Relaxed surfaces of C3Ti4Pt2 (P-3m1)

Miller indices refer to the conventional cell with roughly a = 3.0 Å, c = 13.6 Å. A slab's termination, or an adsorbate's site, needn't be the most stable one. Unless it was free, the lattice is the bulk crystal's, which may come from another functional.

A (0001) slab (3 C, 2 Pt and 4 Ti atoms), relaxed in r2SCAN:
9
Lattice="3.0254 0 0 -1.5127 2.6201 0 0 0 26.1167" pbc="T T F"
Pt 1.513 0.873 7.405
Ti 0 0 9.402
C 0 1.747 10.503
Ti 1.513 0.873 11.85
C 0 0 13.058
Ti 0 1.747 14.267
C 1.513 0.873 15.614
Ti 0 0 16.714
Pt 0 1.747 18.712

A (0001) slab with F added as an adsorbate (12 C, 1 F, 8 Pt and 16 Ti atoms), relaxed in r2SCAN with the first 20 atoms held:
37
Lattice="6.0508 0 0 -3.0254 5.2402 0 0 0 26.1167" pbc="T T F"
Pt 1.513 0.873 6.155
Pt 4.538 0.873 6.155
Pt 0 3.493 6.155
Pt 3.025 3.493 6.155
Ti 0 0 8.152
Ti 3.025 0 8.152
Ti -1.513 2.62 8.152
Ti 1.513 2.62 8.152
C 0 1.747 9.253
C 3.025 1.747 9.253
C -1.513 4.367 9.253
C 1.513 4.367 9.253
Ti 1.513 0.873 10.6
Ti 4.538 0.873 10.6
Ti 0 3.493 10.6
Ti 3.025 3.493 10.6
C 0 0 11.808
C 3.025 0 11.808
C -1.513 2.62 11.808
C 1.513 2.62 11.808
Ti 0 1.747 13.017
Ti 3.025 1.749 13.03
Ti -1.515 4.365 13.03
Ti 1.515 4.365 13.029
C 1.516 0.871 14.359
C 4.534 0.871 14.36
C 0 3.498 14.36
C 3.026 3.493 14.365
Ti 0 0.024 15.489
Ti 3.026 0 15.474
Ti -1.493 2.608 15.489
Ti 1.492 2.608 15.489
Pt 0.005 1.744 17.468
Pt 3.027 1.746 17.469
Pt -1.511 4.366 17.469
Pt 1.505 4.371 17.469
F 0.01 1.741 19.475

A (0001) slab with F added as an adsorbate (12 C, 1 F, 8 Pt and 16 Ti atoms), relaxed in r2SCAN with the first 20 atoms held:
37
Lattice="6.0508 0 0 -3.0254 5.2402 0 0 0 26.1167" pbc="T T F"
Pt 1.513 0.873 6.155
Pt 4.538 0.873 6.155
Pt 0 3.493 6.155
Pt 3.025 3.493 6.155
Ti 0 0 8.152
Ti 3.025 0 8.152
Ti -1.513 2.62 8.152
Ti 1.513 2.62 8.152
C 0 1.747 9.253
C 3.025 1.747 9.253
C -1.513 4.367 9.253
C 1.513 4.367 9.253
Ti 1.513 0.873 10.6
Ti 4.538 0.873 10.6
Ti 0 3.493 10.6
Ti 3.025 3.493 10.6
C 0 0 11.808
C 3.025 0 11.808
C -1.513 2.62 11.808
C 1.513 2.62 11.808
Ti -0.004 1.749 13.027
Ti 3.029 1.749 13.027
Ti -1.513 4.362 13.027
Ti 1.513 4.367 13.023
C 1.513 0.873 14.352
C 4.538 0.875 14.362
C -0.001 3.493 14.362
C 3.026 3.493 14.362
Ti 1.513 2.623 15.464
Ti 0.002 5.239 15.464
Ti 3.023 5.239 15.464
Ti -1.513 2.62 15.55
Pt 1.513 4.367 17.446
Pt 0.07 1.706 17.462
Pt 2.955 1.706 17.462
Pt -1.513 4.448 17.462
F 1.513 0.873 19.208
